Relaxed structures: Pm-3m HfRu(110) on P42/mnm SnO2(100)

1 cell of HfRu(110) on 1 of SnO2(100), with [001] along [001]; the film is strained by +4.4% and −0.4% in the plane and −1.8% along its normal. The learned potential PET-MAD placed the film on the substrate, for up to three pairs of terminations. DFT then relaxed up to 6 Å on each side of the interface, with the rest of the substrate held and the rest of the film rigid, and the same atoms of each slab alone.

The interface (6 Hf, 16 O, 6 Ru and 8 Sn atoms), relaxed in r2SCAN+rVV10:
36
Lattice="3.2048 0 0 0 4.7519 0 0 0 44.8" pbc="T T F"
O 3.204 1.725 6.682
Sn 1.601 2.321 7.716
O 0 3.425 8.575
O 1.601 0.973 9.233
Sn 3.203 0.005 10.118
O 1.601 3.822 11.026
O 0 1.451 11.577
Sn 1.602 2.376 12.49
O 0 3.3 13.413
O 1.602 0.923 13.942
Sn 0 0 14.866
O 1.602 3.828 15.789
O 0 1.452 16.318
Sn 1.602 2.376 17.242
O 0 3.3 18.165
O 1.602 0.923 18.694
Sn 0 0 19.618
O 1.603 3.835 20.552
O 0 1.444 21.087
Sn 1.603 2.38 21.985
O 0 3.292 22.943
O 1.603 0.922 23.468
Sn 0.001 0.029 24.398
O 0.003 2.118 25.738
Hf 1.606 2.83 26.822
Ru 0.003 0.427 27.011
Hf 1.606 0.43 29.141
Ru 0.003 2.79 29.15
Ru 0.003 0.422 31.395
Hf 1.606 2.803 31.384
Hf 1.606 0.428 33.609
Ru 0.004 2.804 33.609
Ru 0.004 0.425 35.868
Hf 1.611 2.802 35.903
Ru 0.009 2.794 37.933
Hf 1.611 0.426 38.112

The strained slab of Pm-3m HfRu(110) alone (6 Hf and 6 Ru atoms), relaxed in r2SCAN+rVV10:
12
Lattice="3.2048 0 0 0 4.7519 0 0 0 25.6" pbc="T T F"
Hf 1.601 2.834 7.241
Ru 3.204 0.455 7.373
Hf 1.601 0.458 9.43
Ru 3.203 2.833 9.456
Ru 3.203 0.457 11.707
Hf 1.6 2.833 11.689
Hf 1.601 0.458 13.913
Ru 3.204 2.834 13.913
Ru 3.204 0.455 16.172
Hf 1.606 2.832 16.207
Ru 0.004 2.824 18.237
Hf 1.606 0.456 18.416
